Relaxed structures from a DFT study of interstitial H near the interface of HfO2/SiO2 on Si(001)

They can include metastable forms and reference structures, such as a clean host or a free molecule. Learned potentials proposed many of the starting structures, and made any amorphous part.

A periodic cell (H5Hf33O130Si122, charge -1), relaxed in r2SCAN:
290
Lattice="10.8885 0 0 0 10.8885 0 1.0762 -0.3654 37.9438" pbc="T T T"
O 2.86 2.731 0.096
O 8.324 8.111 0.155
Si 4.037 3.856 0.281
Si 9.464 9.271 0.256
Si 1.6 1.74 0.417
Si 2.007 7.055 0.374
Si 4.101 9.399 0.4
Si 7.204 6.976 0.483
Si 7.518 1.803 0.562
Si 9.197 3.579 0.59
Si 0.247 8.157 1.537
Si 2.838 0.064 1.612
Si 5.673 2.773 1.643
Si 8.491 0.025 1.706
Si 3.022 5.461 1.71
Si 5.636 8.208 1.718
Si 8.317 5.387 1.772
Si 0.119 2.782 1.854
Si 4.256 1.408 2.995
Si 9.785 6.799 2.981
Si 1.535 9.545 2.994
Si 7.038 9.575 3.031
Si 1.594 4.145 3.094
Si 6.932 4.105 3.132
Si 4.342 6.814 3.098
Si 9.796 1.303 3.185
Si 5.623 0.022 4.36
Si 8.346 2.704 4.431
Si 0.209 5.486 4.418
Si 2.909 8.189 4.378
Si 8.421 8.184 4.358
Si 0.283 -0.022 4.497
Si 3.034 2.839 4.452
Si 5.678 5.507 4.478
Si 6.992 1.326 5.766
Si 1.65 1.415 5.765
Si 9.735 4.09 5.767
Si 1.528 6.86 5.766
Si 7.073 6.853 5.777
Si 4.284 9.545 5.756
Si 9.753 9.518 5.785
Si 4.437 4.268 5.997
Si 2.942 0.019 7.148
Si 8.368 -0.015 7.106
Si 0.217 2.72 7.119
Si 5.675 2.658 7.149
H 5.367 5.185 7.101
Si 8.379 5.444 7.145
Si 2.838 5.513 7.143
Si 5.655 8.18 7.12
Si 11.08 8.169 7.158
Si 4.315 1.353 8.525
Si 9.715 1.36 8.47
Si 1.538 4.116 8.491
Si 6.981 4.077 8.476
Si 4.291 6.789 8.468
Si 9.735 6.798 8.525
Si 1.569 9.527 8.497
Si 7.017 9.539 8.493
Si 11.054 -0.023 9.821
Si 8.351 2.715 9.842
Si 2.957 2.785 9.823
Si 5.639 5.436 9.848
Si 2.961 8.182 9.847
Si 5.692 0.012 9.877
Si 11.087 5.442 9.89
Si 8.357 8.168 9.871
Si 1.561 1.381 11.066
Si 9.68 4.08 11.202
Si 1.585 6.828 11.21
Si 6.976 6.805 11.22
Si 4.346 9.533 11.207
Si 7.034 1.359 11.279
Si 4.316 4.104 11.272
Si 9.7 9.532 11.259
Si 2.962 0.089 12.405
Si 11.064 2.656 12.434
Si 2.958 5.513 12.601
Si 8.333 5.458 12.576
Si 5.675 8.176 12.634
Si 11.105 8.172 12.577
Si 8.327 -0.042 12.695
Si 5.676 2.723 12.653
Si 1.529 4.039 13.717
Si 1.662 9.608 13.752
Si 4.279 1.311 13.935
Si 9.785 1.323 13.928
Si 9.728 6.812 13.935
Si 7.008 4.116 14.031
Si 4.248 6.912 14.05
Si 6.998 9.478 14.157
Si 2.625 2.515 15.069
Si 10.933 5.178 15.075
Si 0.558 0.188 15.171
Si 8.727 2.968 15.188
Si 3.274 8.768 15.223
Si 5.089 10.395 15.244
Si 5.846 5.762 15.312
Si 8.232 7.84 15.461
O 1.569 1.391 15.633
O 9.841 4.081 15.7
O 7.054 6.758 15.79
H 0.831 5.805 16.163
O 3.058 3.33 16.416
O 8.174 2.192 16.525
H 5.357 -0.065 16.649
O 11.195 10.255 16.582
O 5.105 5.405 16.728
O 2.487 8.65 16.701
O 8.902 8.1 16.958
Si 1.28 9.361 17.54
O 6.471 3.554 17.92
Si 7.856 2.721 18.014
Si 2.589 3.383 17.957
O 10.023 5.916 18.003
O 1.064 3.976 18.091
Si 5.304 4.653 18.128
Si 9.78 7.51 18.192
O 11.219 8.249 18.24
O 9.219 3.473 18.524
O 2.679 1.9 18.578
Si 10.497 4.498 18.646
O 3.82 4.212 18.652
O 1.958 10.256 18.713
O 7.448 1.506 18.979
O 5.933 5.583 19.303
Si 2.065 0.763 19.526
O 9 7.746 19.634
O 0.565 1.289 19.898
O 6.665 10.078 19.993
O 10.722 4.752 20.223
Si 7.532 0.554 20.262
O 9.126 0.262 20.455
Si 6.379 5.194 20.81
O 2.927 0.591 20.882
Si 10.39 1.042 21.061
O 7.824 4.541 21.092
Si 9.194 7.997 21.225
Hf 5.996 8.804 21.316
O 5.28 4.161 21.448
O 6.375 6.666 21.519
O 10.36 8.961 21.598
O 7.074 1.219 21.655
O 3.249 5.766 21.67
Hf 9.716 4.474 21.825
O 10.029 2.425 21.909
O 4.142 8.24 21.89
O 9.321 6.588 22.085
O 7.853 8.574 22.058
O 2.843 3.152 22.177
Si 3.883 4.373 22.198
O 1.544 7.703 22.158
O 11.045 0.29 22.343
Si 3.009 7.193 22.376
O 5.391 10.283 22.581
Hf 3.142 1.042 22.79
Hf 0.688 9.242 23.13
O 11.287 4.821 23.151
Hf 7.579 6.641 23.334
O 2.581 9.963 23.295
Hf 6.574 0.857 23.539
O 4.898 1.965 23.586
O 1.586 1.82 23.742
O 6.465 5.015 23.824
O 3.835 4.609 23.856
Hf 10.431 1.548 23.963
O 8.404 1.989 24.012
O 8.855 4.873 23.958
O 5.876 7.623 24.045
O 3.342 7.215 24.051
Hf 4.435 9.201 24.129
Hf 1.84 3.835 24.179
Hf 10.425 6.041 24.737
O 11.457 7.836 24.666
O 10.628 10.608 24.738
O 8.724 7.46 24.791
O 6.217 10.154 24.896
Hf 7.499 3.614 25.015
Hf 5.037 5.931 24.988
O 3.714 0.343 25.061
O 10.995 3.079 25.264
O 6.576 1.678 25.55
O 1.375 5.488 25.471
Hf 4.537 2.205 25.724
O 2.713 3.017 25.904
O 5.583 4.018 25.933
Hf 2.153 7.324 26.014
O 3.712 8.779 26.033
O 6.695 6.279 26.327
O 3.755 6.029 26.509
O 8.597 9.777 26.526
O 9.785 6.003 26.611
Hf 6.813 -0.236 26.761
O 1.451 0.78 26.848
Hf 8.294 7.593 26.787
Hf 10.517 10.425 26.794
O 7.992 3.765 26.907
O 1.277 9.126 26.871
Hf 3.016 10.479 26.909
O 9.919 1.458 27.036
Hf 0.935 2.72 27.164
O 4.688 0.895 27.354
O 6.486 8.825 27.557
Hf 6.506 4.921 27.896
O 9.969 7.954 28.02
O 1.946 6.913 28.073
O 7.262 1.141 28.194
O 10.386 3.921 28.201
O 2.236 3.799 28.319
Hf 8.873 2.502 28.382
O 4.901 3.676 28.456
Hf 3.376 5.477 28.498
O 8.019 6.181 28.549
Hf 9.951 5.861 28.756
O 5.221 6.396 28.848
O 2.768 9.731 28.87
O 10.616 10.341 28.875
Hf 0.83 8.518 28.981
Hf 5.594 1.886 29.211
O 0.921 1.874 29.343
O 7.297 3.478 29.404
Hf 5.756 8.337 29.39
O 5.407 10.499 29.665
O 3.721 1.516 29.891
O 11.068 6.941 30.108
Hf 2.35 2.979 30.204
O 9.278 1.89 30.271
O 2.901 5.117 30.38
O 7.373 8.21 30.363
Hf 3.602 10.375 30.526
Hf 10.896 0.497 30.588
O 9.534 4.677 30.733
O 4.395 8.481 30.884
O 0.913 9.368 30.885
O 5.842 2.513 31.235
Hf 7.924 3.254 31.4
O 1.936 0.866 31.601
O 1.046 3.694 31.651
Si 7.705 8.407 31.934
Si 10.569 4.512 31.956
O 3.495 3.385 32.068
O 7.061 4.938 32.062
Hf 11.161 7.876 32.148
O 9.167 7.844 32.185
O 9.873 0.099 32.271
O 2.389 7.218 32.253
O 7.459 9.955 32.303
Si 4.824 2.604 32.514
Hf 2.509 5.19 32.468
O 7.798 1.707 32.612
O 11.23 5.821 32.619
O 6.494 7.595 32.749
O 3.197 9.842 32.691
Si 8.4 0.25 32.92
O 4.252 1.114 32.864
O 4.716 5.95 32.937
Si 2.736 0.48 32.993
Hf 4.047 7.958 32.963
O 9.742 3.6 33.052
Si 6.367 5.942 33.089
O 5.436 3.316 33.843
O 11.18 8.735 33.923
O 1.915 0.779 34.312
O 2.434 5.21 34.419
O 8.25 0.071 34.538
O 7.18 5.837 34.494
Si 9.971 3.443 34.723
O 3.403 7.626 34.807
O 11.499 2.885 35.041
O 8.77 2.514 35.231
O 9.245 7.473 35.216
O 3.476 2.543 35.301
O 9.629 4.921 35.262
Si 1.946 1.96 35.443
Si 5.104 2.801 35.379
Si 2.43 6.462 35.447
Si 10.738 8.15 35.36
O 6.187 1.568 35.508
Si 8.476 6.066 35.469
Si 7.801 1.245 35.56
O 11.806 6.985 35.701
O 5.436 3.813 36.608
O 10.8 9.23 36.593
O 1.855 1.276 36.902
O 2.854 5.9 36.903
O 8.161 0.787 37.05
O 7.854 6 36.96
H 5.809 9.603 37.119
H 10.747 3.616 37.192
O 4.101 7.889 37.862

A periodic cell (H5Hf33O130Si122, net moment 1 μB), relaxed in r2SCAN:
290
Lattice="10.8885 0 0 0 10.8885 0 1.0762 -0.3654 37.9438" pbc="T T T"
O 2.854 2.741 0.126
O 8.318 8.124 0.179
Si 9.463 9.28 0.244
Si 4.033 3.867 0.269
Si 1.591 1.745 0.401
Si 2.007 7.056 0.355
Si 4.105 9.396 0.394
Si 7.199 6.984 0.478
Si 7.512 1.812 0.55
Si 9.181 3.592 0.586
Si 0.247 8.159 1.518
Si 2.826 0.058 1.589
Si 5.676 2.798 1.634
Si 8.486 0.033 1.696
Si 3.027 5.474 1.705
Si 5.633 8.211 1.726
Si 0.1 2.778 1.837
Si 8.303 5.396 1.779
Si 4.274 1.386 2.945
Si 9.789 6.803 2.967
Si 1.531 9.542 2.981
Si 7.039 9.585 3.03
Si 1.562 4.165 3.057
Si 4.343 6.816 3.111
Si 9.783 1.308 3.18
Si 6.923 4.12 3.15
Si 8.415 8.173 4.342
Si 5.636 0.051 4.36
Si 2.934 2.739 4.351
Si 8.347 2.72 4.43
Si 0.204 5.496 4.42
Si 2.913 8.201 4.372
Si 0.258 -0.041 4.478
Si 5.638 5.487 4.529
Si 4.278 9.582 5.737
Si 1.603 1.387 5.772
Si 6.975 1.385 5.777
Si 4.232 4.091 5.783
Si 9.722 4.109 5.771
Si 1.542 6.865 5.759
Si 7.059 6.868 5.785
Si 9.73 9.513 5.778
Si 2.947 0.037 7.149
Si 8.364 0.013 7.1
Si 0.208 2.736 7.12
Si 5.631 2.756 7.139
Si 2.851 5.463 7.097
Si 5.682 8.265 7.096
Si 8.375 5.465 7.164
Si 11.084 8.174 7.152
H 5.402 5.738 7.522
Si 4.417 6.699 8.365
Si 9.74 1.346 8.47
Si 4.321 1.386 8.517
Si 1.552 4.111 8.494
Si 7.014 4.075 8.52
Si 9.747 6.81 8.53
Si 1.597 9.511 8.484
Si 7.041 9.568 8.507
Si 11.081 -0.039 9.826
Si 2.962 2.787 9.836
Si 2.984 8.154 9.832
Si 5.702 0.035 9.869
Si 8.373 2.686 9.851
Si 5.686 5.412 9.931
Si 11.097 5.443 9.884
Si 8.373 8.177 9.877
Si 1.574 1.374 11.072
Si 9.693 4.077 11.2
Si 1.607 6.812 11.204
Si 4.37 9.519 11.183
Si 7.041 1.355 11.293
Si 4.317 4.089 11.303
Si 7.009 6.822 11.25
Si 9.719 9.531 11.267
Si 2.974 0.069 12.397
Si 11.073 2.651 12.437
Si 8.355 5.449 12.592
Si 2.968 5.511 12.617
Si 5.69 8.186 12.645
Si 11.128 8.167 12.575
Si 8.34 -0.045 12.703
Si 5.691 2.714 12.675
Si 1.538 4.033 13.722
Si 1.68 9.598 13.753
Si 4.288 1.291 13.935
Si 9.797 1.32 13.932
Si 9.753 6.808 13.941
Si 7.022 4.111 14.045
Si 4.262 6.916 14.054
Si 7.013 9.481 14.171
Si 2.634 2.506 15.073
Si 10.951 5.173 15.089
Si 0.567 0.176 15.172
Si 8.74 2.959 15.203
Si 3.288 8.766 15.236
Si 5.857 5.762 15.319
Si 5.104 10.392 15.26
Si 8.253 7.84 15.467
O 1.576 1.382 15.621
O 9.854 4.077 15.695
O 7.073 6.756 15.772
H 0.857 5.798 16.171
O 3.066 3.324 16.411
O 8.192 2.175 16.529
O 11.204 10.238 16.571
H 5.37 -0.053 16.659
O 5.107 5.419 16.726
O 2.494 8.644 16.7
O 8.919 8.097 16.955
Si 1.288 9.356 17.548
O 6.485 3.564 17.875
Si 7.861 2.722 18.017
Si 2.596 3.38 17.959
O 10.034 5.912 17.99
O 1.072 3.976 18.082
Si 5.315 4.653 18.125
Si 9.79 7.502 18.2
O 11.229 8.241 18.239
O 9.227 3.472 18.514
O 2.685 1.895 18.57
O 3.831 4.209 18.64
Si 10.505 4.496 18.651
O 1.966 10.26 18.706
O 7.43 1.521 18.984
O 5.948 5.576 19.297
Si 2.071 0.765 19.531
O 9.003 7.741 19.629
O 0.57 1.29 19.893
O 6.665 10.081 19.987
O 10.729 4.755 20.221
Si 7.53 0.556 20.262
O 9.129 0.272 20.431
Si 6.386 5.196 20.812
O 2.935 0.591 20.88
Si 10.39 1.045 21.055
O 7.83 4.54 21.084
Si 9.197 8 21.223
Hf 5.996 8.811 21.319
O 5.283 4.164 21.441
O 6.381 6.671 21.51
O 10.367 8.964 21.579
O 7.082 1.216 21.657
O 3.252 5.767 21.664
Hf 9.719 4.476 21.829
O 10.029 2.429 21.899
O 4.143 8.242 21.878
O 9.323 6.591 22.08
O 7.858 8.58 22.053
O 2.849 3.152 22.171
Si 3.887 4.375 22.195
O 1.546 7.704 22.151
O 11.038 0.29 22.337
Si 3.01 7.195 22.369
O 5.387 10.289 22.58
Hf 3.147 1.044 22.793
O 11.291 4.825 23.146
Hf 0.689 9.243 23.122
Hf 7.582 6.648 23.332
O 2.58 9.964 23.289
Hf 6.576 0.859 23.543
O 4.902 1.971 23.586
O 1.586 1.822 23.735
O 6.468 5.021 23.819
O 3.837 4.612 23.852
O 8.858 4.876 23.95
Hf 10.431 1.549 23.958
O 8.405 1.994 24.009
O 3.344 7.219 24.044
O 5.877 7.629 24.035
Hf 4.433 9.204 24.127
Hf 1.842 3.837 24.174
Hf 10.426 6.043 24.734
O 11.458 7.838 24.659
O 10.629 10.611 24.732
O 8.727 7.464 24.787
O 6.215 10.157 24.895
Hf 7.5 3.618 25.011
Hf 5.037 5.936 24.982
O 3.712 0.348 25.055
O 10.995 3.084 25.257
O 6.578 1.682 25.55
O 1.376 5.49 25.467
Hf 4.539 2.211 25.723
O 2.713 3.02 25.899
O 5.584 4.023 25.928
Hf 2.152 7.327 26.008
O 3.711 8.783 26.029
O 6.695 6.283 26.321
O 3.756 6.034 26.505
O 8.597 9.78 26.522
O 9.785 6.004 26.608
Hf 6.813 -0.235 26.76
O 1.449 0.785 26.846
Hf 8.293 7.597 26.782
Hf 10.516 10.43 26.787
O 7.991 3.768 26.904
O 1.275 9.129 26.865
Hf 3.014 10.484 26.902
O 9.918 1.462 27.031
Hf 0.932 2.724 27.156
O 4.685 0.898 27.351
O 6.489 8.825 27.556
Hf 6.504 4.925 27.89
O 9.968 7.955 28.017
O 1.94 6.913 28.068
O 7.26 1.142 28.193
O 10.384 3.923 28.2
O 2.234 3.8 28.317
Hf 8.87 2.505 28.376
O 4.899 3.676 28.448
Hf 3.373 5.48 28.49
O 8.017 6.183 28.546
Hf 9.949 5.864 28.749
O 5.218 6.397 28.846
O 2.765 9.73 28.863
O 10.613 10.343 28.871
Hf 0.829 8.522 28.973
Hf 5.59 1.888 29.203
O 0.917 1.876 29.343
O 7.292 3.48 29.401
Hf 5.756 8.338 29.386
O 5.401 10.496 29.658
O 3.72 1.517 29.893
O 11.063 6.946 30.109
Hf 2.347 2.979 30.198
O 9.272 1.891 30.27
O 2.897 5.122 30.376
O 7.372 8.214 30.365
Hf 3.597 10.374 30.518
Hf 10.891 0.5 30.581
O 9.529 4.677 30.735
O 4.395 8.481 30.885
O 0.915 9.372 30.881
O 5.842 2.512 31.234
Hf 7.92 3.255 31.391
O 1.934 0.869 31.6
O 1.045 3.699 31.649
Si 7.702 8.413 31.934
Si 10.567 4.515 31.954
O 3.493 3.39 32.066
O 7.062 4.938 32.068
Hf 11.156 7.878 32.133
O 9.163 7.852 32.194
O 9.872 0.101 32.272
O 2.386 7.222 32.252
O 7.453 9.961 32.307
Si 4.822 2.607 32.508
Hf 2.505 5.195 32.455
O 7.799 1.716 32.622
O 11.226 5.825 32.617
O 3.198 9.847 32.694
O 6.491 7.599 32.751
Si 8.399 0.256 32.916
O 4.249 1.124 32.878
O 4.713 5.953 32.938
Si 2.734 0.485 32.988
Hf 4.045 7.963 32.953
O 9.747 3.604 33.057
Si 6.364 5.947 33.086
O 5.432 3.324 33.84
O 11.186 8.73 33.922
O 1.912 0.788 34.308
O 2.425 5.208 34.416
O 8.25 0.076 34.54
O 7.174 5.843 34.499
Si 9.968 3.45 34.719
O 3.402 7.627 34.809
O 11.494 2.894 35.058
O 8.772 2.523 35.247
O 9.244 7.477 35.23
O 3.473 2.55 35.319
O 9.625 4.925 35.273
Si 1.942 1.968 35.433
Si 5.101 2.807 35.368
Si 2.428 6.463 35.434
Si 10.742 8.149 35.352
O 6.184 1.578 35.516
Si 8.472 6.071 35.463
Si 7.798 1.253 35.551
O 11.809 6.991 35.723
O 5.428 3.818 36.607
O 10.795 9.236 36.59
O 1.85 1.281 36.898
O 2.857 5.894 36.897
O 7.851 6.008 36.964
O 8.147 0.793 37.051
H 5.831 9.603 37.128
H 10.744 3.653 37.202
O 4.107 7.887 37.859

A periodic cell (H5Hf33O130Si122, net moment 1 μB), relaxed in r2SCAN:
290
Lattice="10.8885 0 0 0 10.8885 0 1.0762 -0.3654 37.9438" pbc="T T T"
O 2.864 2.729 0.13
O 8.333 8.109 0.183
Si 9.476 9.266 0.245
Si 4.048 3.85 0.272
Si 1.601 1.734 0.405
Si 2.02 7.046 0.354
Si 4.115 9.388 0.401
Si 7.526 1.798 0.547
Si 7.211 6.971 0.479
Si 9.195 3.58 0.586
Si 0.261 8.145 1.524
Si 2.837 0.049 1.601
Si 5.688 2.77 1.639
Si 8.501 0.022 1.693
Si 3.043 5.461 1.701
Si 5.645 8.199 1.727
Si 0.112 2.768 1.842
Si 8.318 5.384 1.78
Si 4.283 1.371 2.968
Si 9.804 6.789 2.973
Si 1.543 9.53 2.989
Si 7.047 9.582 3.023
Si 6.941 4.098 3.141
Si 1.576 4.159 3.056
Si 4.349 6.808 3.109
Si 9.795 1.294 3.18
Si 8.427 8.18 4.331
Si 5.643 0.019 4.382
Si 2.942 2.737 4.367
Si 8.362 2.705 4.428
Si 0.226 5.487 4.426
Si 2.927 8.188 4.383
Si 5.645 5.462 4.508
Si 0.268 10.836 4.483
Si 7.104 6.811 5.736
Si 1.632 1.357 5.779
Si 6.988 1.37 5.773
Si 4.258 4.084 5.797
Si 9.763 4.073 5.763
Si 1.569 6.848 5.772
Si 4.311 9.525 5.763
Si 9.742 9.501 5.786
Si 8.372 0.012 7.103
Si 0.236 2.713 7.126
Si 5.643 2.735 7.134
Si 8.413 5.441 7.132
Si 2.898 5.468 7.124
Si 2.975 0.002 7.161
Si 5.755 8.101 7.239
Si 0.208 8.162 7.158
H 6.724 7.051 8.027
Si 4.31 1.395 8.523
Si 9.717 1.373 8.476
Si 1.555 4.12 8.493
Si 6.996 4.106 8.486
Si 4.233 6.8 8.522
Si 9.731 6.82 8.526
Si 1.56 9.542 8.498
Si 7.045 9.603 8.53
Si 11.05 -0.01 9.834
Si 8.34 2.725 9.845
Si 2.95 2.796 9.842
Si 5.685 0.056 9.88
Si 5.629 5.454 9.866
Si 11.086 5.456 9.88
Si 2.92 8.197 9.872
Si 8.367 8.199 9.883
Si 1.56 1.387 11.078
Si 9.679 4.093 11.197
Si 1.57 6.824 11.231
Si 6.98 6.829 11.219
Si 4.351 9.545 11.201
Si 7.028 1.377 11.297
Si 4.319 4.104 11.287
Si 9.712 9.54 11.281
Si 2.965 0.093 12.411
Si 11.057 2.664 12.437
Si 2.961 5.519 12.611
Si 8.332 5.472 12.576
Si 5.676 8.19 12.639
Si 11.107 8.18 12.601
Si 8.329 -0.03 12.702
Si 5.676 2.735 12.677
Si 1.523 4.048 13.72
Si 1.669 9.615 13.761
Si 4.276 1.316 13.947
Si 9.783 1.334 13.936
Si 9.723 6.821 13.945
Si 7.011 4.134 14.041
Si 4.247 6.927 14.054
Si 6.998 9.493 14.164
Si 2.618 2.525 15.077
Si 10.933 5.19 15.084
Si 0.555 0.192 15.177
Si 8.726 2.976 15.199
Si 3.276 8.779 15.237
Si 5.843 5.777 15.322
Si 5.091 10.406 15.258
Si 8.233 7.856 15.472
O 1.563 1.399 15.627
O 9.844 4.088 15.695
O 7.047 6.78 15.783
H 0.838 5.821 16.163
O 3.049 3.346 16.412
O 8.171 2.194 16.524
O 11.193 10.253 16.577
H 5.369 -0.049 16.658
O 5.098 5.419 16.728
O 2.483 8.653 16.702
O 8.905 8.112 16.959
Si 1.278 9.366 17.549
O 6.464 3.561 17.893
Si 7.848 2.729 18.017
Si 2.582 3.394 17.961
O 10.02 5.923 17.99
O 1.057 3.986 18.082
Si 5.302 4.66 18.13
Si 9.778 7.514 18.2
O 11.217 8.252 18.239
O 9.213 3.483 18.512
O 2.675 1.907 18.567
O 3.816 4.222 18.646
Si 10.491 4.507 18.649
O 1.96 10.268 18.706
O 7.434 1.517 18.978
O 5.939 5.585 19.298
Si 2.066 0.774 19.528
O 8.994 7.749 19.632
O 0.565 1.297 19.893
O 6.663 10.082 19.986
O 10.718 4.763 20.22
Si 7.529 0.557 20.259
O 9.127 0.272 20.435
Si 6.382 5.199 20.811
O 2.932 0.599 20.876
Si 10.387 1.048 21.055
O 7.826 4.543 21.083
Si 9.192 8.003 21.226
Hf 5.995 8.812 21.317
O 5.28 4.166 21.441
O 6.379 6.673 21.513
O 10.363 8.966 21.584
O 7.078 1.219 21.654
O 3.249 5.769 21.664
Hf 9.714 4.478 21.829
O 10.026 2.431 21.901
O 4.142 8.243 21.883
O 9.319 6.593 22.081
O 7.854 8.584 22.057
O 2.846 3.155 22.171
Si 3.884 4.377 22.194
O 1.544 7.707 22.151
O 11.038 0.293 22.336
Si 3.009 7.196 22.37
O 5.386 10.291 22.578
Hf 3.146 1.046 22.79
O 11.289 4.826 23.146
Hf 0.688 9.245 23.123
Hf 7.579 6.649 23.334
O 2.579 9.967 23.288
Hf 6.575 0.86 23.54
O 4.9 1.971 23.586
O 1.586 1.823 23.735
O 6.466 5.02 23.819
O 3.836 4.613 23.852
Hf 10.43 1.55 23.957
O 8.405 1.993 24.008
O 8.856 4.876 23.951
O 3.341 7.219 24.046
O 5.875 7.628 24.04
Hf 4.433 9.205 24.126
Hf 1.841 3.838 24.173
Hf 10.426 6.043 24.733
O 11.458 7.839 24.659
O 10.63 10.611 24.732
O 8.726 7.464 24.788
O 6.217 10.156 24.892
Hf 7.5 3.618 25.012
Hf 5.036 5.935 24.983
O 3.713 0.346 25.056
O 10.995 3.083 25.258
O 6.577 1.681 25.548
O 1.375 5.49 25.466
Hf 4.538 2.209 25.722
O 2.713 3.02 25.898
O 5.584 4.021 25.929
Hf 2.152 7.326 26.008
O 3.712 8.781 26.029
O 6.696 6.28 26.322
O 3.755 6.032 26.506
O 8.599 9.778 26.522
O 9.785 6.002 26.608
Hf 6.815 -0.237 26.757
O 1.451 0.783 26.846
Hf 8.294 7.594 26.783
Hf 10.518 10.428 26.787
O 7.992 3.765 26.905
O 1.276 9.128 26.866
Hf 3.016 10.482 26.903
O 9.92 1.461 27.031
Hf 0.934 2.723 27.155
O 4.687 0.897 27.352
O 6.491 8.823 27.555
Hf 6.505 4.922 27.89
O 9.969 7.952 28.019
O 1.94 6.911 28.068
O 7.263 1.139 28.191
O 10.385 3.92 28.201
O 2.236 3.798 28.317
Hf 8.872 2.502 28.375
O 4.9 3.673 28.451
Hf 3.374 5.479 28.489
O 8.019 6.178 28.547
Hf 9.951 5.861 28.748
O 5.219 6.395 28.845
O 2.768 9.727 28.863
O 10.616 10.341 28.87
Hf 0.83 8.519 28.973
Hf 5.593 1.885 29.202
O 0.921 1.874 29.344
O 7.295 3.476 29.401
Hf 5.761 8.335 29.385
O 5.404 10.491 29.657
O 3.723 1.513 29.894
O 11.065 6.943 30.11
Hf 2.353 2.976 30.197
O 9.275 1.887 30.27
O 2.902 5.119 30.377
O 7.376 8.208 30.364
Hf 3.6 10.369 30.518
Hf 10.896 0.496 30.58
O 9.533 4.671 30.737
O 4.399 8.477 30.885
O 0.919 9.368 30.881
O 5.847 2.506 31.235
Hf 7.924 3.25 31.391
O 1.939 0.864 31.602
O 1.051 3.694 31.649
Si 7.707 8.409 31.933
Si 10.573 4.51 31.955
O 3.5 3.386 32.066
O 7.068 4.933 32.071
Hf 11.161 7.873 32.133
O 9.168 7.849 32.196
O 9.877 0.095 32.27
O 2.391 7.217 32.252
O 7.457 9.957 32.304
Si 4.827 2.602 32.508
Hf 2.51 5.19 32.454
O 7.805 1.712 32.624
O 11.231 5.82 32.618
O 3.203 9.841 32.694
O 6.498 7.595 32.752
Si 8.404 0.25 32.914
O 4.253 1.119 32.88
O 4.72 5.948 32.939
Si 2.739 0.479 32.989
Hf 4.051 7.957 32.952
O 9.756 3.597 33.059
Si 6.37 5.942 33.087
O 5.438 3.316 33.842
O 11.193 8.722 33.923
O 1.919 0.78 34.311
O 2.433 5.201 34.416
O 8.259 0.067 34.538
O 7.181 5.838 34.501
Si 9.977 3.441 34.72
O 3.409 7.621 34.809
O 11.503 2.885 35.063
O 8.782 2.513 35.248
O 9.253 7.469 35.233
O 3.483 2.54 35.323
O 9.633 4.916 35.275
Si 1.951 1.959 35.437
Si 5.11 2.796 35.368
Si 2.437 6.456 35.433
Si 10.751 8.139 35.353
Si 7.808 1.242 35.549
O 6.194 1.566 35.514
Si 8.48 6.062 35.464
O 11.818 6.981 35.724
O 5.442 3.802 36.611
O 10.806 9.224 36.593
O 1.86 1.27 36.902
O 2.869 5.887 36.895
O 8.158 0.781 37.048
O 7.861 5.997 36.965
H 5.839 9.601 37.136
H 10.761 3.643 37.204
O 4.115 7.883 37.864
